Relaxed structures from a DFT study of the recoil ejection of H from the surface of initially bare Cu(111), then modified (added H: 6.1 per nm²)

They can include metastable forms, forms that only their symmetry keeps from distorting, and reference structures, such as a clean host or a free molecule. Many lattices were held, and may come from another functional. Learned potentials proposed many of the starting structures, and made any amorphous part.

A slab (60 Cu and 4 H atoms), relaxed in r2SCAN with the first 24 atoms held:
64
Lattice="8.7209 0 0 -4.3605 7.5525 0 0 0 23.2" pbc="T T F"
Cu 2.907 0 2
Cu 7.267 0 2
Cu 0.727 1.259 2
Cu 5.087 1.259 2
Cu -1.454 2.518 2
Cu 2.907 2.518 2
Cu 0.727 3.776 2
Cu 5.087 3.776 2
Cu -1.454 5.035 2
Cu 2.907 5.035 2
Cu -3.634 6.294 2
Cu 0.727 6.294 2
Cu 1.454 0 4.056
Cu 5.814 0 4.056
Cu -0.727 1.259 4.056
Cu 3.634 1.259 4.056
Cu 1.453 2.518 4.056
Cu 5.814 2.518 4.056
Cu -0.727 3.776 4.056
Cu 3.634 3.776 4.056
Cu -2.907 5.035 4.056
Cu 1.453 5.035 4.056
Cu -0.727 6.294 4.056
Cu 3.634 6.294 4.056
Cu 4.357 0.004 6.11
Cu 2.178 1.255 6.112
Cu 6.534 1.251 6.11
Cu 0.005 2.517 6.11
Cu 4.364 2.512 6.108
Cu 2.174 3.777 6.108
Cu 6.54 3.775 6.109
Cu -0.004 5.025 6.11
Cu 4.36 5.035 6.104
Cu -2.185 6.291 6.109
Cu 2.179 6.292 6.109
Cu 4.36 7.547 6.109
Cu 2.908 2.519 8.134
Cu 7.267 2.512 8.139
Cu 0.722 6.291 8.139
Cu 0.728 1.242 8.177
Cu 5.085 1.256 8.228
Cu 0.725 3.774 8.228
Cu 5.088 3.785 8.169
Cu -1.465 5.035 8.178
Cu 2.914 5.04 8.169
Cu 5.085 6.291 8.218
Cu -1.469 7.545 8.176
Cu 2.913 7.543 8.179
Cu 7.982 1.269 10.166
Cu 5.812 2.519 10.248
Cu 3.621 3.756 10.163
Cu 1.455 5.034 10.248
Cu -0.712 6.289 10.165
Cu 3.625 1.252 10.253
Cu 1.451 2.507 10.253
Cu -0.734 3.776 10.252
Cu 5.81 5.035 10.344
Cu 3.635 6.291 10.344
Cu -2.913 7.543 10.348
Cu 1.456 7.547 10.252
H 2.194 1.283 11.212
H 6.558 3.741 11.206
H 2.14 6.292 11.206
H 5.068 6.261 11.288
